Relaxed structures from a DFT study of Si substituting for Co at the coincidence interface of B20 CoSi(001) with TiN(001)

They can include metastable forms and reference structures, such as a clean host or a free molecule. Learned potentials proposed many of the starting structures, and made any amorphous part.

A periodic cell (Co47N36Si49Ti36), relaxed in r2SCAN with the first 34 atoms held:
168
Lattice="8.7644 0 0 0 8.7644 0 0.3739 -0.2169 22.9423" pbc="T T T"
N 5.925 0.057 19.01
N 5.936 2.935 19.006
N 8.79 2.94 19.036
N 2.962 5.871 19.044
Ti 4.413 7.338 19.049
N 2.968 0.06 19.062
N 8.785 0.053 19.064
N 2.959 2.928 19.065
Ti 4.426 4.424 19.058
Ti 1.547 7.343 19.135
Ti 1.506 1.495 19.152
Ti 1.539 4.403 19.208
Ti 7.34 4.397 19.209
N 8.827 5.878 19.2
Ti 7.326 7.345 19.234
Ti 4.462 1.491 19.299
N 5.85 5.879 19.279
Ti 7.349 1.504 19.689
Co 0.425 5.918 21.166
Co 5.097 5.923 21.295
Si 8.553 8.206 21.546
Co 5.052 1.561 21.612
Si 8.507 3.62 21.563
Si 4.158 3.701 21.565
Si 4.182 8.142 21.558
Co 0.649 1.554 21.657
Si 2.824 1.479 22.137
Si 2.768 5.881 22.097
Si 7.205 1.49 22.332
Co 1.906 3.776 22.336
Si 7.161 5.866 22.259
Co 1.953 8.06 22.337
Co 6.333 3.729 22.407
Co 6.362 8.09 22.392
Co 3.749 3.001 0.733
Si 0.244 5.243 0.721
Si 4.62 5.244 0.708
Co 3.769 7.341 0.672
Co 8.17 7.345 0.67
Si 0.29 0.833 0.779
Si 4.641 0.832 0.777
Co 8.156 3.021 0.778
Si 1.623 3.027 1.534
Si 1.639 7.394 1.518
Si 6.021 7.406 1.545
Co 2.513 0.78 1.617
Co 6.902 0.783 1.625
Si 6 3.036 1.569
Co 2.5 5.173 1.589
Co 6.885 5.184 1.613
Co 0.326 1.698 2.906
Co 4.708 1.697 2.906
Si 3.829 3.853 2.933
Si 8.221 3.86 2.949
Co 0.321 6.089 2.885
Co 4.699 6.085 2.879
Si 3.835 8.221 2.93
Si 8.223 8.221 2.929
Si 2.473 1.651 3.747
Si 2.471 6.036 3.729
Si 6.848 6.038 3.746
Si 6.856 1.647 3.759
Co 1.603 3.89 3.796
Co 5.981 3.89 3.801
Co 1.604 8.264 3.786
Co 5.986 8.264 3.797
Si 0.288 0.816 5.122
Si 4.676 0.813 5.131
Co 3.811 2.964 5.078
Co 8.19 2.965 5.079
Si 0.287 5.211 5.112
Si 4.681 5.214 5.117
Co 3.803 7.346 5.085
Co 8.184 7.349 5.078
Si 1.667 3.003 5.928
Si 6.05 3 5.924
Si 1.649 7.399 5.918
Si 6.044 7.395 5.947
Co 6.915 0.748 6
Co 2.54 0.764 5.972
Co 2.535 5.145 5.954
Co 6.92 5.168 5.98
Co 0.37 1.671 7.257
Co 4.758 1.669 7.275
Si 3.879 3.841 7.29
Si 8.262 3.826 7.292
Co 0.33 6.053 7.273
Co 4.759 6.079 7.277
Si 3.871 8.227 7.384
Si 8.249 8.198 7.35
Si 2.495 6.09 7.98
Si 2.521 1.626 8.073
Si 6.891 1.599 8.135
Co 6.047 3.89 8.107
Si 6.92 6.039 8.148
Co 1.623 8.233 8.149
Co 1.653 3.945 8.217
Co 6.026 8.239 8.262
Co 8.196 2.916 9.393
Co 3.792 2.98 9.408
Si 0.221 5.143 9.547
Si 4.89 5.215 9.539
Co 3.68 7.154 9.523
Si 0.281 0.743 9.596
Co 8.257 7.3 9.592
Si 4.723 0.754 9.718
Si 5.957 2.925 10.12
Co 2.573 0.732 10.195
Si 1.529 2.72 10.191
Si 2.646 4.943 10.22
Si 6.116 7.343 10.398
Co 6.917 0.878 10.523
Co 6.947 4.999 10.51
Si 1.612 7.514 10.546
Ti 2.938 2.987 12.228
Ti 8.745 5.916 12.219
N 7.315 1.474 12.55
N 1.487 7.337 12.51
Ti 8.746 0.05 12.616
Ti 2.969 0.1 12.635
N 7.325 4.478 12.592
Ti 5.835 -0.011 12.671
Ti 5.854 2.961 12.715
Ti 8.822 3.01 12.656
Ti 2.948 5.851 12.738
Ti 5.855 5.942 12.679
N 1.467 1.549 12.816
N 4.394 1.531 12.754
N 4.391 4.426 12.769
N 1.428 4.461 12.821
N 7.387 7.32 12.845
N 4.343 7.359 12.799
N 2.929 0.048 14.796
N 5.877 0.047 14.799
N 8.797 0.05 14.771
Ti 1.5 1.533 14.811
Ti 4.385 1.521 14.814
Ti 7.337 1.493 14.757
N 5.879 2.97 14.794
N 8.775 2.966 14.783
Ti 1.465 4.422 14.818
Ti 4.388 4.406 14.847
Ti 7.344 4.455 14.836
N 2.937 5.886 14.822
N 5.868 5.883 14.832
Ti 7.356 7.329 14.844
N 2.938 2.971 14.851
N 8.796 5.889 14.896
Ti 1.465 7.346 14.866
Ti 4.415 7.358 14.857
N 7.349 1.5 16.903
Ti 8.77 0.049 17.007
Ti 2.97 0.052 16.972
Ti 5.904 0.073 16.988
N 1.488 1.498 17.003
N 4.426 1.504 16.996
Ti 5.903 2.928 16.958
Ti 2.967 2.958 17.019
Ti 8.776 2.955 16.993
N 1.488 4.417 17.05
N 4.424 4.414 16.988
N 7.342 4.424 17.021
Ti 2.936 5.873 16.96
Ti 5.889 5.882 16.989
N 4.424 7.346 16.986
N 7.344 7.339 17.046
N 1.489 7.35 17.023
Ti 8.8 5.877 17.073

A periodic cell (Co47N36Si49Ti36), relaxed in r2SCAN with the first 34 atoms held:
168
Lattice="8.7644 0 0 0 8.7644 0 0.3739 -0.2169 22.9423" pbc="T T T"
N 5.925 0.057 19.01
N 5.936 2.935 19.006
N 8.79 2.94 19.036
N 2.962 5.871 19.044
Ti 4.413 7.338 19.049
N 2.968 0.06 19.062
N 8.785 0.053 19.064
N 2.959 2.928 19.065
Ti 4.426 4.424 19.058
Ti 1.547 7.343 19.135
Ti 1.506 1.495 19.152
Ti 1.539 4.403 19.208
Ti 7.34 4.397 19.209
N 8.827 5.878 19.2
Ti 7.326 7.345 19.234
Ti 4.462 1.491 19.299
N 5.85 5.879 19.279
Ti 7.349 1.504 19.689
Co 0.425 5.918 21.166
Co 5.097 5.923 21.295
Si 8.553 8.206 21.546
Co 5.052 1.561 21.612
Si 8.507 3.62 21.563
Si 4.158 3.701 21.565
Si 4.182 8.142 21.558
Co 0.649 1.554 21.657
Si 2.824 1.479 22.137
Si 2.768 5.881 22.097
Si 7.205 1.49 22.332
Co 1.906 3.776 22.336
Si 7.161 5.866 22.259
Co 1.953 8.06 22.337
Co 6.333 3.729 22.407
Co 6.362 8.09 22.392
Co 3.744 3.021 0.731
Si 0.241 5.262 0.713
Si 4.617 5.263 0.701
Co 3.763 7.361 0.673
Co 8.164 7.362 0.671
Si 4.638 0.85 0.773
Si 0.286 0.85 0.777
Co 8.15 3.04 0.776
Si 1.617 3.059 1.531
Si 1.635 7.425 1.518
Si 6.017 7.435 1.544
Co 2.505 0.813 1.61
Co 6.895 0.815 1.621
Si 5.996 3.067 1.568
Co 2.493 5.207 1.582
Co 6.877 5.217 1.608
Co 0.315 1.742 2.895
Co 4.697 1.742 2.892
Si 3.822 3.9 2.925
Si 8.212 3.909 2.94
Co 0.312 6.134 2.877
Co 4.689 6.128 2.871
Si 3.826 8.264 2.921
Si 8.215 8.264 2.924
Si 2.464 1.709 3.728
Si 6.844 1.707 3.747
Si 2.462 6.094 3.727
Si 6.84 6.095 3.741
Co 1.591 3.957 3.779
Co 5.966 3.954 3.791
Co 1.593 8.319 3.778
Co 5.976 8.32 3.784
Si 0.267 0.883 5.103
Si 4.669 0.888 5.109
Co 3.786 3.037 5.067
Co 8.167 3.041 5.063
Si 0.284 5.291 5.114
Si 4.662 5.282 5.12
Co 3.796 7.416 5.074
Co 8.176 7.42 5.074
Co 2.524 0.832 5.934
Si 1.632 3.1 5.886
Si 6.031 3.098 5.919
Si 1.656 7.475 5.934
Si 6.037 7.471 5.935
Co 6.899 0.84 5.982
Co 2.519 5.253 5.971
Co 6.907 5.258 5.978
Co 0.315 1.761 7.228
Co 4.739 1.772 7.244
Si 3.846 3.948 7.312
Si 8.226 3.936 7.28
Co 0.347 6.179 7.274
Co 4.723 6.17 7.267
Si 3.858 8.313 7.333
Si 8.25 8.301 7.345
Si 2.48 1.797 7.931
Si 6.875 1.742 8.11
Co 1.612 3.961 8.089
Co 5.98 4.002 8.11
Si 2.498 6.152 8.118
Si 6.886 6.143 8.151
Co 6.039 8.34 8.18
Co 1.638 8.426 8.214
Co 3.712 2.911 9.427
Co 8.175 3.063 9.394
Si 0.294 5.276 9.51
Co 3.757 7.53 9.506
Si 0.215 0.929 9.564
Si 4.881 0.916 9.566
Si 4.683 5.327 9.624
Co 8.271 7.464 9.567
Si 2.603 0.791 10.186
Si 5.951 3.114 10.155
Si 1.524 3.154 10.229
Co 2.53 5.206 10.211
Co 6.904 5.225 10.282
Si 6.082 7.441 10.345
Si 1.63 7.243 10.527
Co 6.926 1.017 10.586
Ti 8.757 5.819 12.14
Ti 2.934 2.949 12.336
Ti 8.745 -0.022 12.632
N 7.312 1.433 12.57
Ti 2.963 5.829 12.647
N 1.476 7.294 12.568
Ti 2.949 0.042 12.712
Ti 5.832 -0.045 12.676
N 4.395 1.479 12.736
Ti 5.856 2.906 12.711
Ti 8.82 2.932 12.681
Ti 5.89 5.879 12.66
N 1.461 1.474 12.802
N 1.443 4.422 12.83
N 4.401 4.387 12.764
N 7.374 4.406 12.751
N 4.367 7.292 12.79
N 7.393 7.255 12.83
N 2.936 0.012 14.818
N 5.88 0.009 14.8
N 8.797 0.01 14.778
Ti 1.501 1.493 14.815
Ti 4.389 1.484 14.809
Ti 7.335 1.458 14.764
N 2.943 2.938 14.827
N 5.882 2.938 14.805
N 8.789 2.93 14.798
Ti 1.476 4.398 14.815
Ti 4.395 4.381 14.843
Ti 7.351 4.416 14.824
N 5.876 5.847 14.838
N 2.943 5.856 14.813
Ti 7.359 7.29 14.837
N 8.803 5.856 14.938
Ti 1.473 7.308 14.856
Ti 4.425 7.316 14.854
N 7.35 1.481 16.905
Ti 2.974 0.036 16.964
Ti 8.771 0.031 17.01
Ti 5.904 0.055 16.984
N 1.49 1.483 16.998
N 4.428 1.49 16.994
Ti 2.971 2.946 17.018
Ti 5.903 2.913 16.966
Ti 8.776 2.94 17.004
N 4.426 4.399 16.986
N 7.346 4.408 17.042
Ti 2.939 5.859 16.97
Ti 5.892 5.861 17.002
N 1.491 7.334 17.028
N 4.426 7.328 16.985
N 1.492 4.402 17.053
Ti 8.803 5.861 17.078
N 7.346 7.322 17.05

A periodic cell (Co47N36Si49Ti36), relaxed in r2SCAN with the first 34 atoms held:
168
Lattice="8.7644 0 0 0 8.7644 0 0.3739 -0.2169 22.9423" pbc="T T T"
N 5.925 0.057 19.01
N 5.936 2.935 19.006
N 8.79 2.94 19.036
N 2.962 5.871 19.044
Ti 4.413 7.338 19.049
N 2.968 0.06 19.062
N 8.785 0.053 19.064
N 2.959 2.928 19.065
Ti 4.426 4.424 19.058
Ti 1.547 7.343 19.135
Ti 1.506 1.495 19.152
Ti 1.539 4.403 19.208
Ti 7.34 4.397 19.209
N 8.827 5.878 19.2
Ti 7.326 7.345 19.234
Ti 4.462 1.491 19.299
N 5.85 5.879 19.279
Ti 7.349 1.504 19.689
Co 0.425 5.918 21.166
Co 5.097 5.923 21.295
Si 8.553 8.206 21.546
Co 5.052 1.561 21.612
Si 8.507 3.62 21.563
Si 4.158 3.701 21.565
Si 4.182 8.142 21.558
Co 0.649 1.554 21.657
Si 2.824 1.479 22.137
Si 2.768 5.881 22.097
Si 7.205 1.49 22.332
Co 1.906 3.776 22.336
Si 7.161 5.866 22.259
Co 1.953 8.06 22.337
Co 6.333 3.729 22.407
Co 6.362 8.09 22.392
Co 3.742 3.013 0.725
Si 0.24 5.255 0.708
Si 4.615 5.256 0.696
Co 3.762 7.354 0.666
Co 8.164 7.356 0.665
Si 0.285 0.844 0.773
Si 4.637 0.843 0.769
Co 8.149 3.033 0.771
Si 1.616 3.047 1.528
Si 1.634 7.413 1.512
Si 6.016 7.424 1.538
Co 2.504 0.802 1.603
Co 6.895 0.804 1.613
Si 5.994 3.054 1.562
Co 2.492 5.193 1.574
Co 6.878 5.203 1.6
Co 0.316 1.726 2.888
Co 4.695 1.724 2.885
Si 3.817 3.88 2.917
Si 8.211 3.889 2.936
Co 0.312 6.114 2.866
Co 4.686 6.111 2.856
Si 3.824 8.249 2.908
Si 8.213 8.249 2.912
Si 2.461 1.686 3.729
Si 6.842 1.686 3.737
Si 2.459 6.066 3.715
Si 6.833 6.073 3.727
Co 1.59 3.928 3.778
Co 5.965 3.928 3.776
Co 1.59 8.302 3.766
Co 5.971 8.303 3.771
Co 3.789 7.388 5.043
Co 8.167 7.391 5.046
Si 0.279 0.864 5.1
Si 4.655 0.854 5.11
Co 3.79 3.006 5.051
Co 8.171 3.01 5.056
Si 0.279 5.255 5.099
Si 4.659 5.254 5.094
Co 2.522 0.814 5.949
Si 1.657 3.061 5.91
Si 6.028 3.058 5.898
Si 1.648 7.437 5.894
Si 6.026 7.451 5.917
Co 6.897 0.822 5.965
Co 2.525 5.212 5.955
Co 6.897 5.223 5.954
Co 0.355 1.741 7.225
Co 4.727 1.733 7.239
Co 0.333 6.128 7.231
Co 4.713 6.137 7.244
Si 3.832 3.882 7.279
Si 8.244 3.903 7.267
Si 8.229 8.272 7.275
Si 3.826 8.248 7.352
Si 2.488 1.649 8.101
Si 6.887 1.7 8.102
Co 6.009 3.934 8.056
Co 1.62 3.967 8.125
Si 6.844 6.104 8.105
Si 2.535 6.165 8.091
Co 1.595 8.301 8.089
Co 6 8.355 8.148
Co 3.759 2.991 9.4
Co 8.204 3.014 9.375
Co 8.207 7.412 9.422
Si 0.302 5.227 9.519
Si 4.688 5.199 9.491
Si 0.336 0.877 9.575
Si 4.751 0.913 9.599
Si 5.964 3.067 10.128
Co 2.618 0.589 10.236
Si 1.604 2.988 10.185
Co 6.887 5.196 10.239
Co 2.588 5.394 10.219
Si 1.521 7.391 10.213
Si 6.174 7.449 10.274
Co 6.939 0.949 10.482
Si 3.87 7.385 10.779
Ti 8.803 5.876 12.122
Ti 8.817 -0.012 12.274
Ti 2.948 2.938 12.28
N 7.338 1.434 12.518
N 4.321 7.318 12.632
Ti 5.879 0.009 12.687
Ti 5.854 2.925 12.706
Ti 8.824 2.962 12.708
N 7.391 4.444 12.739
Ti 5.923 5.839 12.679
Ti 2.899 0.11 12.775
N 1.46 1.493 12.812
N 4.401 1.508 12.761
N 1.45 4.427 12.806
N 4.401 4.387 12.769
Ti 2.897 5.796 12.781
N 1.445 7.301 12.801
N 7.408 7.3 12.795
N 2.94 0.026 14.837
N 5.881 0.021 14.782
N 8.793 0.028 14.835
Ti 1.483 1.497 14.844
Ti 4.399 1.508 14.826
Ti 7.358 1.454 14.772
N 5.895 2.944 14.804
N 8.785 2.941 14.808
Ti 1.472 4.398 14.846
Ti 7.353 4.431 14.82
N 2.941 5.866 14.842
N 5.877 5.866 14.811
Ti 4.412 7.333 14.83
Ti 7.363 7.32 14.816
N 2.939 2.946 14.856
Ti 4.402 4.38 14.856
Ti 1.444 7.329 14.869
N 8.796 5.861 14.956
N 7.348 1.487 16.903
Ti 2.969 0.042 16.964
Ti 8.766 0.032 17.042
Ti 5.908 0.055 16.964
N 1.488 1.488 17.015
N 4.43 1.491 17.002
Ti 2.976 2.948 17.02
Ti 5.898 2.921 16.969
Ti 8.777 2.941 16.995
N 4.429 4.405 16.989
N 7.344 4.415 17.043
Ti 2.942 5.86 16.962
Ti 5.893 5.87 16.971
N 1.487 7.339 17.046
N 4.429 7.332 16.973
N 1.49 4.406 17.06
Ti 8.798 5.874 17.084
N 7.345 7.328 17.052

A periodic cell (Co47N36Si49Ti36), relaxed in r2SCAN with the first 34 atoms held:
168
Lattice="8.7644 0 0 0 8.7644 0 0.3739 -0.2169 22.9423" pbc="T T T"
N 5.925 0.057 19.01
N 5.936 2.935 19.006
N 8.79 2.94 19.036
N 2.962 5.871 19.044
Ti 4.413 7.338 19.049
N 2.968 0.06 19.062
N 8.785 0.053 19.064
N 2.959 2.928 19.065
Ti 4.426 4.424 19.058
Ti 1.547 7.343 19.135
Ti 1.506 1.495 19.152
Ti 1.539 4.403 19.208
Ti 7.34 4.397 19.209
N 8.827 5.878 19.2
Ti 7.326 7.345 19.234
Ti 4.462 1.491 19.299
N 5.85 5.879 19.279
Ti 7.349 1.504 19.689
Co 0.425 5.918 21.166
Co 5.097 5.923 21.295
Si 8.553 8.206 21.546
Co 5.052 1.561 21.612
Si 8.507 3.62 21.563
Si 4.158 3.701 21.565
Si 4.182 8.142 21.558
Co 0.649 1.554 21.657
Si 2.824 1.479 22.137
Si 2.768 5.881 22.097
Si 7.205 1.49 22.332
Co 1.906 3.776 22.336
Si 7.161 5.866 22.259
Co 1.953 8.06 22.337
Co 6.333 3.729 22.407
Co 6.362 8.09 22.392
Co 3.71 3.03 0.733
Si 0.214 5.268 0.711
Si 4.589 5.269 0.698
Co 3.732 7.372 0.681
Co 8.135 7.374 0.68
Si 0.255 0.856 0.782
Si 4.607 0.856 0.775
Co 8.119 3.049 0.78
Si 1.579 3.071 1.54
Si 1.595 7.439 1.525
Si 5.976 7.448 1.548
Co 2.463 0.83 1.614
Co 6.853 0.831 1.625
Si 5.955 3.078 1.572
Co 2.453 5.222 1.583
Co 6.839 5.23 1.607
Co 0.251 1.765 2.904
Co 4.63 1.765 2.897
Si 3.757 3.916 2.93
Si 8.149 3.923 2.949
Co 4.623 6.148 2.868
Co 0.247 6.153 2.878
Si 3.763 8.286 2.926
Si 8.154 8.285 2.933
Si 2.393 1.73 3.745
Si 2.388 6.117 3.726
Si 6.768 6.121 3.735
Si 6.77 1.733 3.755
Co 1.521 3.974 3.794
Co 5.895 3.978 3.798
Co 1.52 8.351 3.79
Co 5.9 8.355 3.789
Si 0.183 0.92 5.124
Si 4.566 0.928 5.132
Co 3.7 3.069 5.081
Co 8.071 3.067 5.082
Si 0.19 5.311 5.106
Si 4.558 5.311 5.106
Co 3.694 7.458 5.078
Co 8.072 7.455 5.084
Si 1.551 3.112 5.918
Si 5.924 3.13 5.943
Si 1.552 7.518 5.938
Si 5.913 7.529 5.922
Co 2.416 0.888 5.99
Co 6.791 0.901 5.999
Co 2.416 5.282 5.964
Co 6.795 5.273 5.966
Co 0.223 6.209 7.245
Co 4.581 6.199 7.246
Co 0.202 1.811 7.264
Co 4.609 1.834 7.288
Si 3.726 3.964 7.308
Si 8.108 3.968 7.289
Si 3.728 8.363 7.336
Si 8.121 8.358 7.334
Si 6.74 6.262 8.006
Si 2.336 1.757 8.139
Co 1.496 3.997 8.089
Si 2.372 6.183 8.096
Si 6.745 1.781 8.157
Co 5.868 4.129 8.234
Co 1.479 8.409 8.207
Co 5.87 8.436 8.162
Co 7.987 3.195 9.442
Co 3.601 3.055 9.462
Si 0.298 5.358 9.453
Co 8.018 7.415 9.485
Co 3.662 7.511 9.468
Si 8.875 0.966 9.561
Si 4.434 5.368 9.56
Si 4.459 0.912 9.682
Si 5.731 2.963 10.202
Si 1.408 3.143 10.199
Si 6.866 5.179 10.279
Co 2.354 5.274 10.26
Si 5.853 7.626 10.312
Si 1.521 7.444 10.371
Co 2.19 0.906 10.486
Co 6.82 0.985 10.503
Ti 8.866 5.83 12.137
Ti 2.989 2.958 12.297
Ti 8.84 -0.047 12.355
N 7.369 1.4 12.527
N 1.573 1.412 12.557
Ti 5.953 5.829 12.642
Ti 5.913 -0.072 12.699
Ti 3.046 -0.018 12.711
Ti 5.898 2.873 12.729
Ti 8.84 2.918 12.665
Ti 3.008 5.829 12.657
N 4.451 1.456 12.759
N 1.499 4.404 12.811
N 4.444 4.37 12.771
N 7.431 4.365 12.789
N 7.456 7.249 12.805
N 1.525 7.261 12.762
N 4.426 7.266 12.783
N 2.982 -0.003 14.795
N 5.928 -0.011 14.804
N 8.846 -0.002 14.776
Ti 7.399 1.43 14.758
Ti 1.529 1.461 14.792
Ti 4.433 1.474 14.813
N 2.977 2.915 14.811
N 5.927 2.916 14.815
N 8.838 2.906 14.788
Ti 1.516 4.368 14.794
Ti 4.437 4.366 14.842
Ti 7.401 4.394 14.805
N 2.982 5.837 14.82
N 5.924 5.833 14.841
Ti 1.502 7.298 14.842
Ti 7.41 7.282 14.813
N 8.841 5.833 14.943
Ti 4.467 7.3 14.854
N 7.375 1.472 16.899
Ti 2.99 0.026 16.956
Ti 5.93 0.045 16.976
Ti 8.791 0.02 17.025
N 1.51 1.473 16.964
N 4.446 1.481 16.993
Ti 2.99 2.936 17.008
Ti 5.919 2.908 16.969
Ti 8.798 2.926 16.985
N 4.446 4.39 16.984
N 7.365 4.401 17.041
Ti 2.961 5.845 16.973
Ti 5.912 5.855 17.012
N 1.508 7.327 17.032
N 4.447 7.32 16.984
N 7.367 7.315 17.049
N 1.511 4.392 17.053
Ti 8.825 5.858 17.079

A periodic cell (Co47N36Si49Ti36), relaxed in r2SCAN with the first 34 atoms held:
168
Lattice="8.7644 0 0 0 8.7644 0 0.3739 -0.2169 22.9423" pbc="T T T"
N 5.925 0.057 19.01
N 5.936 2.935 19.006
N 8.79 2.94 19.036
N 2.962 5.871 19.044
Ti 4.413 7.338 19.049
N 2.968 0.06 19.062
N 8.785 0.053 19.064
N 2.959 2.928 19.065
Ti 4.426 4.424 19.058
Ti 1.547 7.343 19.135
Ti 1.506 1.495 19.152
Ti 1.539 4.403 19.208
Ti 7.34 4.397 19.209
N 8.827 5.878 19.2
Ti 7.326 7.345 19.234
Ti 4.462 1.491 19.299
N 5.85 5.879 19.279
Ti 7.349 1.504 19.689
Co 0.425 5.918 21.166
Co 5.097 5.923 21.295
Si 8.553 8.206 21.546
Co 5.052 1.561 21.612
Si 8.507 3.62 21.563
Si 4.158 3.701 21.565
Si 4.182 8.142 21.558
Co 0.649 1.554 21.657
Si 2.824 1.479 22.137
Si 2.768 5.881 22.097
Si 7.205 1.49 22.332
Co 1.906 3.776 22.336
Si 7.161 5.866 22.259
Co 1.953 8.06 22.337
Co 6.333 3.729 22.407
Co 6.362 8.09 22.392
Co 3.719 3.002 0.724
Si 0.219 5.241 0.709
Si 4.595 5.241 0.696
Co 3.742 7.34 0.666
Co 8.146 7.346 0.666
Si 0.262 0.828 0.771
Si 4.613 0.827 0.765
Co 8.129 3.023 0.773
Si 1.588 3.024 1.527
Si 1.605 7.389 1.513
Si 5.986 7.4 1.536
Co 2.477 0.778 1.598
Co 6.869 0.78 1.609
Si 5.964 3.032 1.559
Co 2.465 5.174 1.573
Co 6.852 5.183 1.597
Co 0.269 1.696 2.887
Co 4.647 1.696 2.879
Si 3.77 3.85 2.917
Si 8.163 3.856 2.94
Co 0.266 6.082 2.871
Co 4.643 6.079 2.859
Si 3.776 8.212 2.909
Si 8.167 8.212 2.916
Si 2.406 1.643 3.723
Si 6.789 1.644 3.728
Si 2.405 6.024 3.718
Si 6.783 6.028 3.729
Co 1.538 3.888 3.782
Co 5.914 3.891 3.778
Co 1.542 8.254 3.769
Co 5.92 8.255 3.771
Co 3.717 2.966 5.049
Si 0.21 0.803 5.085
Si 4.58 0.807 5.081
Co 8.094 2.958 5.057
Si 0.208 5.198 5.104
Si 4.588 5.205 5.102
Co 3.725 7.338 5.051
Co 8.104 7.334 5.055
Co 6.826 0.734 5.927
Co 2.442 0.758 5.937
Si 1.572 3 5.902
Si 5.936 3.011 5.889
Si 1.574 7.371 5.909
Si 5.958 7.374 5.915
Co 2.446 5.155 5.956
Co 6.824 5.155 5.964
Co 0.245 1.661 7.211
Co 4.613 1.661 7.208
Si 3.752 3.834 7.284
Si 8.135 3.823 7.292
Co 0.235 6.045 7.254
Co 4.657 6.07 7.256
Si 3.762 8.195 7.289
Si 8.142 8.185 7.306
Si 6.758 1.668 7.944
Si 2.387 1.618 8.059
Co 1.506 3.851 8.101
Co 5.896 3.865 8.107
Si 2.377 6.005 8.111
Si 6.792 5.995 8.141
Co 1.531 8.219 8.103
Co 5.923 8.29 8.216
Co 7.992 2.812 9.397
Co 3.665 2.923 9.402
Co 3.709 7.312 9.411
Si 0.324 0.795 9.489
Si 4.463 0.78 9.518
Si 0.187 5.13 9.533
Co 8.082 7.36 9.491
Si 4.53 5.14 9.596
Si 6.86 0.573 10.229
Si 1.451 2.93 10.196
Si 5.801 2.981 10.2
Co 2.384 0.724 10.271
Co 2.355 5.131 10.258
Co 6.832 5.063 10.322
Si 5.853 7.12 10.306
Si 1.578 7.336 10.336
Ti 8.848 5.904 12.133
Ti 8.858 0.043 12.204
Ti 2.948 2.959 12.254
Ti 3.003 0.069 12.649
Ti 2.996 5.88 12.644
Ti 5.943 0.04 12.657
N 4.448 1.526 12.735
N 7.398 1.538 12.727
Ti 8.822 2.983 12.729
N 7.4 4.485 12.697
Ti 5.939 5.932 12.715
N 1.506 7.347 12.738
N 1.495 1.517 12.802
Ti 5.883 3.024 12.759
N 4.429 4.437 12.754
N 1.49 4.464 12.802
N 4.411 7.363 12.776
N 7.46 7.355 12.799
N 5.914 0.049 14.805
N 2.974 0.052 14.799
Ti 1.518 1.511 14.802
Ti 4.428 1.526 14.805
Ti 7.381 1.479 14.777
N 2.968 2.97 14.84
N 5.917 2.972 14.826
N 8.823 2.975 14.824
Ti 1.52 4.437 14.796
Ti 7.385 4.465 14.846
N 2.971 5.898 14.807
N 5.913 5.899 14.836
Ti 1.495 7.352 14.843
Ti 4.454 7.361 14.834
Ti 7.41 7.358 14.818
N 8.837 0.051 14.858
Ti 4.414 4.419 14.855
N 8.833 5.891 14.935
N 7.368 1.504 16.938
Ti 2.986 0.051 16.977
Ti 5.924 0.074 16.987
Ti 8.786 0.051 17.041
N 1.507 1.499 17.009
N 4.44 1.504 16.996
Ti 5.914 2.932 16.963
Ti 2.985 2.959 17.014
Ti 8.794 2.953 17
N 4.441 4.418 16.99
N 7.36 4.43 17.041
Ti 2.955 5.873 16.968
Ti 5.905 5.888 16.976
N 4.442 7.349 16.982
N 1.505 7.353 17.035
N 1.505 4.418 17.054
Ti 8.821 5.884 17.077
N 7.362 7.341 17.053
